Relaxed structures from a DFT study of gaseous W(iPr)Cl5; name: pentachloro(isopropyl)tungsten

They can include metastable forms and fragments. An ion may have rearranged or come apart. Learned potentials proposed many of the starting structures.

The neutral form of W(iPr)Cl5 (3 C, 5 Cl, 7 H and 1 W atoms, singlet), relaxed in ωB97X-D3(BJ):
16
pbc="F F F"
W -0.096 0.717 1.429
C 0.387 0.404 -1.78
C 0.441 -0.269 -0.422
C -0.523 -1.469 -0.317
H 0.968 1.337 -1.786
H -0.644 0.627 -2.087
H 0.827 -0.271 -2.534
H 1.467 -0.611 -0.238
H -1.569 -1.187 -0.504
H -0.221 -2.179 -1.106
H -0.464 -2.018 0.633
Cl 1.772 1.927 0.69
Cl -0.165 2.51 2.829
Cl 1.306 -0.756 2.449
Cl -1.753 -0.34 2.621
Cl -1.732 1.578 0.123

The cation of W(iPr)Cl5 (3 C, 5 Cl, 7 H and 1 W atoms, charge +1, doublet), relaxed in ωB97X-D3(BJ):
16
pbc="F F F"
W -0.827 1.017 2.195
C 0.123 0.249 -2.133
C 0.914 -0.256 -0.946
C 0.44 -1.556 -0.338
H 0.498 1.218 -2.49
H -0.949 0.333 -1.906
H 0.242 -0.483 -2.948
H 1.989 -0.294 -1.168
H -0.616 -1.508 -0.032
H 0.521 -2.332 -1.116
H 1.062 -1.868 0.511
Cl 0.94 1.097 0.353
Cl -0.025 3.041 2.557
Cl 0.335 -0.632 3.068
Cl -2.328 1.096 3.818
Cl -2.319 0.88 0.574

The anion of W(iPr)Cl5 (3 C, 5 Cl, 7 H and 1 W atoms, charge -1, doublet), relaxed in ωB97X-D3(BJ):
16
pbc="F F F"
W -0.111 0.77 1.403
C 0.342 0.356 -1.766
C 0.423 -0.307 -0.396
C -0.47 -1.565 -0.35
H 0.915 1.293 -1.787
H -0.701 0.587 -2.035
H 0.753 -0.32 -2.54
H 1.465 -0.617 -0.221
H -1.535 -1.312 -0.473
H -0.186 -2.231 -1.187
H -0.357 -2.135 0.583
Cl 1.745 2.058 0.619
Cl -0.089 2.437 3.085
Cl 1.337 -0.651 2.574
Cl -1.894 -0.352 2.369
Cl -1.639 1.987 0.123

The neutral form of W(iPr)Cl4 (3 C, 4 Cl, 7 H and 1 W atoms, doublet), relaxed in ωB97X-D3(BJ):
15
pbc="F F F"
W 0.481 0.04 1.577
C -1.466 0.077 -0.421
C -0.016 -0.438 -0.393
C 0.845 0.094 -1.536
H -1.919 -0.202 -1.387
H -1.513 1.174 -0.339
H -2.094 -0.369 0.366
H -0.027 -1.538 -0.429
H 0.765 1.185 -1.632
H 0.512 -0.365 -2.483
H 1.907 -0.158 -1.398
Cl 1.188 2.118 0.884
Cl -1.055 0.976 2.932
Cl -0.207 -2.077 2.202
Cl 2.598 -0.52 2.055

The cation of W(iPr)Cl4 (3 C, 4 Cl, 7 H and 1 W atoms, charge +1, singlet), relaxed in ωB97X-D3(BJ):
15
pbc="F F F"
W 0.532 0.014 1.591
C -1.478 0.106 -0.416
C -0.036 -0.423 -0.403
C 0.857 0.09 -1.528
H -1.936 -0.217 -1.367
H -1.525 1.205 -0.386
H -2.11 -0.311 0.384
H -0.045 -1.52 -0.44
H 0.747 1.17 -1.687
H 0.558 -0.428 -2.454
H 1.92 -0.139 -1.359
Cl 1.052 2.029 0.803
Cl -0.914 0.901 3.011
Cl -0.208 -2.042 2.063
Cl 2.586 -0.436 2.19

The anion of W(iPr)Cl4 (3 C, 4 Cl, 7 H and 1 W atoms, charge -1, triplet), relaxed in ωB97X-D3(BJ):
15
pbc="F F F"
W -0.078 0.082 1.672
C -0.705 0.975 -1.229
C -0.357 -0.26 -0.396
C 0.945 -0.931 -0.862
H -0.918 0.684 -2.277
H 0.119 1.704 -1.231
H -1.599 1.488 -0.839
H -1.175 -0.996 -0.479
H 1.81 -0.259 -0.74
H 0.872 -1.196 -1.934
H 1.152 -1.859 -0.305
Cl 1.28 2.012 1.238
Cl -1.709 1.392 2.621
Cl -1.383 -1.892 2.103
Cl 1.745 -0.945 2.658
